Relaxed structures: Pm-3m Cu3Au(100) on R-3m NaHF2(01-12)

6 cells of Cu3Au(100) on 5 of NaHF2(01-12), with [012] along [4-3-11]; the film is strained by +0.8% and −0.6% in the plane and −0.1% along its normal. The learned potential PET-MAD placed the film on the substrate, for up to three pairs of terminations. DFT then relaxed up to 6 Å on each side of the interface, with the rest of the substrate held and the rest of the film rigid, and the same atoms of each slab alone.

The interface (24 Au, 72 Cu, 70 F, 35 H and 35 Na atoms), relaxed in r2SCAN+rVV10:
236
Lattice="-6.7182 4.9676 0 -3.3591 -9.9352 0 0 0 46.08" pbc="T T F"
F -5.04 -8.352 6.892
F -8.399 -3.385 6.892
F -5.04 -3.385 6.892
F -1.681 -3.385 6.892
F -5.04 1.583 6.892
H -8.399 -4.41 7.25
H -5.04 -4.41 7.25
H -1.681 -4.41 7.25
H -5.04 0.558 7.25
H -1.681 0.558 7.25
Na -6.72 -6.979 7.33
Na -3.361 -6.979 7.33
Na -6.72 -2.011 7.33
Na -3.361 -2.011 7.33
Na -6.72 2.957 7.33
F -8.398 -5.52 7.665
F -5.039 -5.52 7.665
F -8.398 -0.552 7.665
F -5.039 -0.552 7.665
F -1.68 -0.552 7.665
F -6.719 -7.155 9.575
F -3.36 -7.155 9.575
F -6.719 -2.187 9.575
F -3.36 -2.187 9.575
F -6.719 2.78 9.575
H -3.36 -8.194 10.015
Na -8.4 -5.705 9.97
Na -5.041 -5.705 9.97
H -6.719 -3.226 10.015
H -3.36 -3.226 10.015
Na -8.4 -0.738 9.97
Na -5.041 -0.738 9.97
Na -1.682 -0.738 9.97
H -6.719 1.742 10.015
H -3.36 1.742 10.015
F -3.361 -9.241 10.446
F -6.72 -4.273 10.446
F -3.361 -4.273 10.446
F -6.72 0.694 10.446
F -3.361 0.694 10.446
F -8.398 -5.981 12.254
F -5.039 -5.981 12.254
F -8.398 -1.013 12.254
F -5.039 -1.013 12.254
F -1.68 -1.013 12.254
Na -3.359 -9.51 12.698
H -5.039 -7.027 12.698
Na -6.718 -4.543 12.698
Na -3.359 -4.543 12.698
H -8.398 -2.059 12.698
H -5.039 -2.059 12.698
H -1.68 -2.059 12.698
Na -6.718 0.425 12.698
Na -3.359 0.425 12.698
H -5.039 2.908 12.698
F -5.039 -8.072 13.141
F -8.398 -3.105 13.141
F -5.039 -3.105 13.141
F -1.68 -3.105 13.141
F -5.039 1.863 13.141
F -3.359 -9.813 14.933
F -6.718 -4.845 14.933
F -3.359 -4.845 14.933
F -6.718 0.122 14.933
F -3.359 0.122 14.933
Na -5.039 -8.375 15.376
H -6.718 -5.891 15.376
H -3.359 -5.891 15.376
Na -8.398 -3.407 15.376
Na -5.039 -3.407 15.376
Na -1.68 -3.407 15.376
H -6.718 -0.923 15.376
H -3.359 -0.923 15.376
Na -5.039 1.56 15.376
H -6.718 4.044 15.376
F -6.718 -6.937 15.82
F -3.359 -6.937 15.82
F -6.718 -1.969 15.82
F -3.359 -1.969 15.82
F -6.718 2.998 15.82
F -5.039 -8.677 17.611
F -8.398 -3.709 17.611
F -5.039 -3.709 17.611
F -1.68 -3.709 17.611
F -5.039 1.258 17.611
Na -6.718 -7.239 18.054
Na -3.359 -7.239 18.054
H -8.398 -4.755 18.054
H -5.039 -4.755 18.054
H -1.68 -4.755 18.054
Na -6.718 -2.271 18.054
Na -3.359 -2.271 18.054
H -5.039 0.212 18.054
H -1.68 0.212 18.054
Na -6.718 2.696 18.054
F -8.398 -5.801 18.498
F -5.039 -5.801 18.498
F -8.398 -0.834 18.498
F -5.039 -0.833 18.498
F -1.68 -0.834 18.498
F -3.37 -7.526 20.31
F -3.362 -2.551 20.321
F -6.709 -2.516 20.315
F -6.695 2.415 20.316
F -3.354 2.425 20.305
Na -5.029 -1.055 20.748
H -3.328 1.384 20.747
H -3.37 -8.567 20.778
Na -5.034 -6.073 20.755
Na -8.378 -6.048 20.754
H -6.691 -3.557 20.756
H -3.364 -3.579 20.78
Na -8.425 -1.121 20.774
Na -1.659 -1.125 20.767
H -6.732 1.374 20.761
F -3.361 -9.598 21.23
F -6.678 -4.603 21.2
F -3.367 -4.622 21.245
F -6.772 0.326 21.198
F -3.301 0.336 21.184
F -5.04 -6.335 23.016
F -5.007 -1.341 22.992
F -4.98 3.66 22.981
F -8.441 -1.429 23.077
F -1.665 -1.39 23.056
H -5.012 2.513 23.289
Na -3.281 0.15 23.448
H -4.956 -7.367 23.485
Na -10.021 -4.947 23.495
Na -6.684 -4.862 23.45
Na -3.421 -4.875 23.496
H -8.413 -2.438 23.548
H -1.718 -2.418 23.511
H -5.025 -2.318 23.476
Na -6.763 0.078 23.451
F -5.047 1.46 23.531
F -4.881 -8.411 23.918
F -1.776 -3.479 23.939
F -8.362 -3.52 23.988
F -5.048 -3.369 24.024
Cu -4.966 -2.643 26.225
Cu -4.181 -8.352 26.275
Cu -8.287 -4.267 26.254
Cu -2.329 -3.515 26.263
Cu -7.485 -1.675 26.337
Cu -1.59 -0.958 26.322
Cu -3.354 2.321 26.329
Cu -5.801 3.192 26.318
Cu -3.257 -5.938 26.361
Cu -5.739 -5.234 26.364
Cu -4.105 -0.155 26.363
Cu -6.532 0.703 26.384
Au -7.481 -5.918 28.12
Au -4.091 -4.25 28.096
Cu -6.62 -3.46 28.058
Au -9.137 -2.644 28.103
Cu -3.25 -1.813 28.074
Au -5.763 -1.01 28.138
Au -2.423 0.692 28.131
Au -7.461 2.356 28.132
Cu -6.631 4.849 28.067
Cu -4.939 -6.772 28.159
Cu -8.294 -0.13 28.151
Cu -4.942 1.518 28.172
Cu -4.091 -8.424 29.986
Cu -3.26 -5.932 29.976
Cu -5.775 -5.097 29.971
Cu -8.297 -4.276 29.986
Cu -2.423 -3.445 29.987
Cu -4.938 -2.637 29.992
Cu -7.466 -1.809 29.98
Cu -1.582 -0.964 29.988
Cu -4.092 -0.153 29.987
Cu -6.616 0.681 29.984
Cu -3.263 2.354 29.987
Cu -5.789 3.188 29.987
Cu -4.939 -6.763 31.853
Au -7.458 -5.935 31.853
Au -4.099 -4.279 31.853
Cu -6.619 -3.451 31.853
Au -9.138 -2.623 31.853
Cu -3.26 -1.795 31.853
Au -5.779 -0.967 31.853
Cu -8.298 -0.14 31.853
Au -2.42 0.688 31.853
Cu -4.939 1.516 31.853
Au -7.458 2.344 31.853
Cu -6.619 4.828 31.853
Cu -4.099 -8.419 33.715
Cu -3.259 -5.935 33.715
Cu -5.779 -5.107 33.715
Cu -8.298 -4.279 33.715
Cu -2.42 -3.451 33.715
Cu -4.939 -2.623 33.715
Cu -7.458 -1.795 33.715
Cu -1.58 -0.967 33.715
Cu -4.099 -0.14 33.715
Cu -6.619 0.688 33.715
Cu -3.26 2.344 33.715
Cu -5.779 3.172 33.715
Cu -4.938 -6.763 35.566
Au -7.458 -5.936 35.555
Au -4.099 -4.28 35.555
Cu -6.618 -3.452 35.566
Au -9.138 -2.624 35.555
Cu -3.259 -1.796 35.566
Au -5.779 -0.968 35.555
Cu -8.297 -0.14 35.566
Au -2.42 0.688 35.555
Cu -4.938 1.516 35.566
Au -7.458 2.343 35.555
Cu -6.618 4.828 35.566
Cu -4.098 -8.419 37.413
Cu -3.253 -5.935 37.415
Cu -5.778 -5.108 37.413
Cu -8.291 -4.279 37.415
Cu -2.418 -3.452 37.413
Cu -4.932 -2.623 37.415
Cu -7.457 -1.796 37.413
Cu -1.573 -0.967 37.415
Cu -4.098 -0.14 37.413
Cu -6.612 0.689 37.415
Cu -3.253 2.345 37.415
Cu -5.778 3.171 37.413
Cu -4.935 -6.765 39.133
Cu -6.615 -3.453 39.133
Cu -3.256 -1.798 39.133
Cu -8.294 -0.142 39.133
Cu -4.935 1.514 39.133
Cu -6.615 4.826 39.133
Au -7.457 -5.938 39.271
Au -4.098 -4.282 39.271
Au -9.137 -2.627 39.271
Au -5.778 -0.971 39.271
Au -2.419 0.685 39.271
Au -7.457 2.341 39.271

The strained slab of Pm-3m Cu3Au(100) alone (24 Au and 72 Cu atoms), relaxed in r2SCAN+rVV10:
96
Lattice="-6.7182 4.9676 0 -3.3591 -9.9352 0 0 0 26.88" pbc="T T F"
Cu -4.094 -8.411 6.961
Cu -3.254 -5.927 6.953
Cu -5.773 -5.1 6.961
Cu -8.293 -4.272 6.953
Cu -2.414 -3.444 6.961
Cu -4.934 -2.616 6.953
Cu -7.453 -1.788 6.961
Cu -1.575 -0.96 6.953
Cu -4.094 -0.132 6.961
Cu -6.614 0.696 6.953
Cu -3.254 2.352 6.953
Cu -5.773 3.18 6.961
Cu -4.934 -6.755 8.75
Cu -6.613 -3.443 8.75
Cu -3.254 -1.788 8.75
Cu -8.293 -0.132 8.75
Cu -4.934 1.524 8.75
Cu -6.613 4.836 8.75
Au -7.453 -5.927 8.759
Au -4.094 -4.271 8.759
Au -9.133 -2.615 8.759
Au -5.774 -0.959 8.759
Au -2.414 0.696 8.759
Au -7.453 2.352 8.759
Cu -4.094 -8.41 10.619
Cu -3.255 -5.927 10.621
Cu -5.774 -5.098 10.619
Cu -8.293 -4.271 10.621
Cu -2.415 -3.443 10.619
Cu -4.934 -2.615 10.621
Cu -7.453 -1.787 10.619
Cu -1.575 -0.959 10.621
Cu -4.094 -0.131 10.619
Cu -6.614 0.697 10.621
Cu -3.255 2.352 10.621
Cu -5.774 3.181 10.619
Cu -4.934 -6.754 12.489
Au -7.453 -5.926 12.489
Au -4.094 -4.27 12.489
Cu -6.613 -3.442 12.489
Au -9.132 -2.614 12.489
Cu -3.254 -1.786 12.489
Au -5.773 -0.959 12.489
Cu -8.293 -0.131 12.489
Au -2.414 0.697 12.489
Cu -4.934 1.525 12.489
Au -7.453 2.353 12.489
Cu -6.613 4.837 12.489
Cu -4.094 -8.41 14.351
Cu -3.254 -5.926 14.351
Cu -5.773 -5.098 14.351
Cu -8.293 -4.27 14.351
Cu -2.414 -3.442 14.351
Cu -4.934 -2.614 14.351
Cu -7.453 -1.786 14.351
Cu -1.574 -0.958 14.351
Cu -4.094 -0.131 14.351
Cu -6.613 0.697 14.351
Cu -3.254 2.353 14.351
Cu -5.773 3.181 14.351
Cu -4.933 -6.754 16.201
Au -7.453 -5.927 16.191
Au -4.094 -4.271 16.191
Cu -6.612 -3.443 16.201
Au -9.132 -2.615 16.191
Cu -3.253 -1.787 16.201
Au -5.773 -0.959 16.191
Cu -8.292 -0.131 16.201
Au -2.414 0.697 16.191
Cu -4.933 1.525 16.201
Au -7.453 2.352 16.191
Cu -6.612 4.837 16.201
Cu -4.093 -8.41 18.049
Cu -5.772 -5.099 18.049
Cu -2.413 -3.443 18.049
Cu -7.452 -1.787 18.049
Cu -4.093 -0.131 18.049
Cu -5.772 3.18 18.049
Cu -3.247 -5.926 18.051
Cu -8.286 -4.27 18.051
Cu -4.927 -2.614 18.051
Cu -1.567 -0.958 18.051
Cu -6.606 0.698 18.051
Cu -3.247 2.354 18.051
Cu -4.93 -6.756 19.768
Cu -6.609 -3.445 19.768
Cu -3.25 -1.789 19.768
Cu -8.289 -0.133 19.768
Cu -4.93 1.523 19.768
Cu -6.609 4.835 19.768
Au -7.452 -5.929 19.906
Au -4.093 -4.274 19.906
Au -9.131 -2.618 19.906
Au -5.772 -0.962 19.906
Au -2.413 0.694 19.906
Au -7.452 2.35 19.906

The interface (24 Au, 72 Cu, 70 F, 35 H and 35 Na atoms), relaxed in r2SCAN+rVV10:
236
Lattice="-6.7182 4.9676 0 -3.3591 -9.9352 0 0 0 46.08" pbc="T T F"
F -5.04 -8.352 6.818
F -8.399 -3.385 6.818
F -5.04 -3.385 6.818
F -1.681 -3.385 6.818
F -5.04 1.583 6.818
H -8.399 -4.41 7.175
H -5.04 -4.41 7.175
H -1.681 -4.41 7.175
H -5.04 0.558 7.175
H -1.681 0.558 7.175
Na -6.72 -6.979 7.255
Na -3.361 -6.979 7.255
Na -6.72 -2.011 7.255
Na -3.361 -2.011 7.255
Na -6.72 2.957 7.255
F -8.398 -5.52 7.59
F -5.039 -5.52 7.59
F -8.398 -0.552 7.59
F -5.039 -0.552 7.59
F -1.68 -0.552 7.59
F -6.719 -7.155 9.501
F -3.36 -7.155 9.501
F -6.719 -2.187 9.501
F -3.36 -2.187 9.501
F -6.719 2.78 9.501
H -3.36 -8.194 9.941
Na -8.4 -5.705 9.896
Na -5.041 -5.705 9.896
H -6.719 -3.226 9.941
H -3.36 -3.226 9.941
Na -8.4 -0.738 9.896
Na -5.041 -0.738 9.896
Na -1.682 -0.738 9.896
H -6.719 1.742 9.941
H -3.36 1.742 9.941
F -3.361 -9.241 10.371
F -6.72 -4.273 10.371
F -3.361 -4.273 10.371
F -6.72 0.694 10.371
F -3.361 0.694 10.371
F -8.398 -5.981 12.18
F -5.039 -5.981 12.18
F -8.398 -1.013 12.18
F -5.039 -1.013 12.18
F -1.68 -1.013 12.18
Na -3.359 -9.51 12.623
H -5.039 -7.027 12.623
Na -6.718 -4.543 12.623
Na -3.359 -4.543 12.623
H -8.398 -2.059 12.623
H -5.039 -2.059 12.623
H -1.68 -2.059 12.623
Na -6.718 0.425 12.623
Na -3.359 0.425 12.623
H -5.039 2.908 12.623
F -5.039 -8.072 13.067
F -8.398 -3.105 13.067
F -5.039 -3.105 13.067
F -1.68 -3.105 13.067
F -5.039 1.863 13.067
F -3.359 -9.813 14.858
F -6.718 -4.845 14.858
F -3.359 -4.845 14.858
F -6.718 0.122 14.858
F -3.359 0.122 14.858
Na -5.039 -8.375 15.302
H -6.718 -5.891 15.302
H -3.359 -5.891 15.302
Na -8.398 -3.407 15.302
Na -5.039 -3.407 15.302
Na -1.68 -3.407 15.302
H -6.718 -0.923 15.302
H -3.359 -0.923 15.302
Na -5.039 1.56 15.302
H -6.718 4.044 15.302
F -6.718 -6.937 15.745
F -3.359 -6.937 15.745
F -6.718 -1.969 15.745
F -3.359 -1.969 15.745
F -6.718 2.998 15.745
F -5.039 -8.677 17.536
F -8.398 -3.709 17.536
F -5.039 -3.709 17.536
F -1.68 -3.709 17.536
F -5.039 1.258 17.536
Na -6.718 -7.239 17.98
Na -3.359 -7.239 17.98
H -8.398 -4.755 17.98
H -5.039 -4.755 17.98
H -1.68 -4.755 17.98
Na -6.718 -2.271 17.98
Na -3.359 -2.271 17.98
H -5.039 0.212 17.98
H -1.68 0.212 17.98
Na -6.718 2.696 17.98
F -8.398 -5.801 18.423
F -5.039 -5.801 18.423
F -8.398 -0.834 18.423
F -5.039 -0.833 18.423
F -1.68 -0.834 18.423
F -3.352 -7.49 20.239
F -6.728 -2.526 20.241
F -3.351 -2.528 20.239
F -6.702 2.432 20.249
F -3.355 2.421 20.242
H -3.346 -8.541 20.657
Na -8.373 -6.055 20.683
Na -5.039 -6.072 20.687
H -6.713 -3.568 20.683
H -3.365 -3.571 20.677
Na -8.403 -1.071 20.68
Na -5.038 -1.108 20.673
Na -1.669 -1.088 20.676
H -6.696 1.392 20.677
H -3.366 1.376 20.676
F -3.34 -9.593 21.077
F -6.689 -4.608 21.133
F -3.384 -4.611 21.123
F -6.694 0.335 21.109
F -3.374 0.327 21.11
F -5.036 -6.256 22.97
F -5.039 -1.405 23.002
F -8.404 -1.296 22.953
F -1.662 -1.297 22.955
F -4.998 3.666 22.96
Na -3.33 -9.818 23.314
H -5.033 -7.375 23.341
H -8.394 -2.391 23.329
H -1.673 -2.403 23.316
Na -6.719 0.122 23.343
Na -3.342 0.108 23.349
H -5.006 2.566 23.319
Na -6.687 -4.826 23.381
Na -3.377 -4.846 23.363
H -5.026 -2.356 23.517
F -5.03 -8.422 23.647
F -1.687 -3.456 23.637
F -5.023 1.506 23.649
F -8.373 -3.444 23.673
F -5.013 -3.43 24.061
Cu -4.946 -3.4 26.295
Au -7.492 -2.548 26.349
Au -4.11 -9.206 26.379
Au -5.807 -5.902 26.357
Au -2.401 -4.255 26.371
Au -4.105 -0.896 26.363
Au -5.804 2.401 26.352
Cu -3.292 -6.71 26.488
Cu -8.309 -5.055 26.481
Cu -1.605 -1.745 26.458
Cu -6.613 -0.095 26.542
Cu -3.273 1.569 26.481
Cu -4.953 -7.539 28.22
Cu -7.477 -6.712 28.216
Cu -4.132 -5.02 28.186
Cu -6.611 -4.213 28.177
Cu -9.147 -3.403 28.217
Cu -3.294 -2.589 28.181
Cu -5.772 -1.795 28.193
Cu -8.317 -0.927 28.224
Cu -2.434 -0.095 28.222
Cu -4.946 0.75 28.221
Cu -7.473 1.585 28.223
Cu -6.633 4.044 28.207
Cu -8.306 -5.057 30.048
Cu -6.63 -0.095 30.042
Au -4.109 -9.199 30.086
Cu -3.277 -6.708 30.051
Au -5.792 -5.879 30.077
Au -2.435 -4.228 30.081
Cu -4.951 -3.404 30.064
Au -7.469 -2.578 30.084
Cu -1.601 -1.745 30.056
Au -4.117 -0.924 30.078
Cu -3.271 1.566 30.061
Au -5.793 2.396 30.091
Cu -4.952 -7.541 31.945
Cu -7.472 -6.713 31.945
Cu -4.113 -5.058 31.945
Cu -6.632 -4.23 31.945
Cu -9.151 -3.402 31.945
Cu -3.273 -2.574 31.945
Cu -5.792 -1.746 31.945
Cu -8.312 -0.918 31.945
Cu -2.433 -0.09 31.945
Cu -4.952 0.738 31.945
Cu -7.472 1.566 31.945
Cu -6.632 4.05 31.945
Au -4.113 -9.197 33.807
Cu -3.273 -6.713 33.807
Au -5.792 -5.885 33.807
Cu -8.312 -5.058 33.807
Au -2.433 -4.23 33.807
Cu -4.952 -3.402 33.807
Au -7.472 -2.574 33.807
Cu -1.593 -1.746 33.807
Au -4.113 -0.918 33.807
Cu -6.632 -0.09 33.807
Cu -3.273 1.566 33.807
Au -5.792 2.394 33.807
Cu -4.959 -7.546 35.657
Cu -7.472 -6.716 35.657
Cu -4.113 -5.06 35.657
Cu -6.638 -4.234 35.657
Cu -9.152 -3.404 35.657
Cu -3.279 -2.578 35.657
Cu -5.793 -1.748 35.657
Cu -8.318 -0.922 35.657
Cu -2.433 -0.092 35.657
Cu -4.959 0.734 35.657
Cu -7.472 1.564 35.657
Cu -6.638 4.045 35.657
Au -4.111 -9.199 37.515
Cu -3.272 -6.715 37.523
Au -5.791 -5.887 37.515
Cu -8.311 -5.059 37.523
Au -2.432 -4.231 37.515
Cu -4.952 -3.403 37.523
Au -7.471 -2.575 37.515
Cu -1.593 -1.748 37.523
Au -4.111 -0.919 37.515
Cu -6.631 -0.092 37.523
Cu -3.272 1.564 37.523
Au -5.791 2.392 37.515
Cu -4.951 -7.544 39.322
Cu -7.471 -6.718 39.315
Cu -4.111 -5.062 39.315
Cu -6.631 -4.233 39.322
Cu -9.15 -3.406 39.315
Cu -3.272 -2.577 39.322
Cu -5.791 -1.751 39.315
Cu -8.31 -0.921 39.322
Cu -2.432 -0.095 39.315
Cu -4.951 0.735 39.322
Cu -7.471 1.561 39.315
Cu -6.631 4.046 39.322

The strained slab of Pm-3m Cu3Au(100) alone (24 Au and 72 Cu atoms), relaxed in r2SCAN+rVV10:
96
Lattice="-6.7182 4.9676 0 -3.3591 -9.9352 0 0 0 26.88" pbc="T T F"
Au -4.111 -9.198 6.948
Au -5.791 -5.886 6.948
Au -2.432 -4.23 6.948
Au -7.471 -2.574 6.948
Au -4.111 -0.919 6.948
Au -5.791 2.393 6.948
Cu -3.272 -6.714 7.059
Cu -8.31 -5.058 7.059
Cu -4.951 -3.402 7.059
Cu -1.592 -1.746 7.059
Cu -6.631 -0.091 7.059
Cu -3.272 1.565 7.059
Cu -4.951 -7.542 8.794
Cu -7.471 -6.714 8.8
Cu -4.112 -5.058 8.8
Cu -6.631 -4.23 8.794
Cu -9.15 -3.402 8.8
Cu -3.272 -2.574 8.794
Cu -5.791 -1.746 8.8
Cu -8.31 -0.918 8.794
Cu -2.432 -0.09 8.8
Cu -4.951 0.738 8.794
Cu -7.471 1.566 8.8
Cu -6.631 4.049 8.794
Cu -3.272 -6.713 10.642
Cu -8.31 -5.057 10.642
Cu -4.951 -3.402 10.642
Cu -1.592 -1.746 10.642
Cu -6.631 -0.09 10.642
Cu -3.272 1.566 10.642
Au -4.112 -9.197 10.669
Au -5.791 -5.885 10.669
Au -2.432 -4.229 10.669
Au -7.471 -2.574 10.669
Au -4.112 -0.918 10.669
Au -5.791 2.394 10.669
Cu -4.951 -7.541 12.529
Cu -7.471 -6.713 12.529
Cu -4.112 -5.057 12.529
Cu -6.631 -4.229 12.529
Cu -9.15 -3.401 12.529
Cu -3.272 -2.573 12.529
Cu -5.791 -1.745 12.529
Cu -8.31 -0.917 12.529
Cu -2.432 -0.089 12.529
Cu -4.951 0.739 12.529
Cu -7.471 1.567 12.529
Cu -6.631 4.05 12.529
Au -4.112 -9.197 14.391
Cu -3.272 -6.713 14.391
Au -5.791 -5.885 14.391
Cu -8.31 -5.057 14.391
Au -2.432 -4.229 14.391
Cu -4.951 -3.401 14.391
Au -7.471 -2.573 14.391
Cu -1.592 -1.745 14.391
Au -4.112 -0.917 14.391
Cu -6.631 -0.089 14.391
Cu -3.272 1.566 14.391
Au -5.791 2.394 14.391
Cu -4.958 -7.545 16.241
Cu -7.471 -6.715 16.24
Cu -4.112 -5.059 16.24
Cu -6.637 -4.233 16.241
Cu -9.15 -3.403 16.24
Cu -3.278 -2.578 16.241
Cu -5.791 -1.747 16.24
Cu -8.317 -0.922 16.241
Cu -2.432 -0.092 16.24
Cu -4.958 0.734 16.241
Cu -7.471 1.564 16.24
Cu -6.637 4.046 16.241
Au -4.11 -9.198 18.098
Cu -3.271 -6.714 18.106
Au -5.79 -5.886 18.098
Cu -8.31 -5.059 18.106
Au -2.431 -4.23 18.098
Cu -4.951 -3.403 18.106
Au -7.469 -2.575 18.098
Cu -1.592 -1.747 18.106
Au -4.11 -0.919 18.098
Cu -6.63 -0.091 18.106
Cu -3.271 1.565 18.106
Au -5.79 2.393 18.098
Cu -4.95 -7.544 19.905
Cu -7.469 -6.717 19.899
Cu -4.11 -5.062 19.899
Cu -6.63 -4.232 19.905
Cu -9.149 -3.406 19.899
Cu -3.271 -2.576 19.905
Cu -5.79 -1.75 19.899
Cu -8.309 -0.92 19.905
Cu -2.431 -0.094 19.899
Cu -4.95 0.735 19.905
Cu -7.469 1.562 19.899
Cu -6.63 4.047 19.905
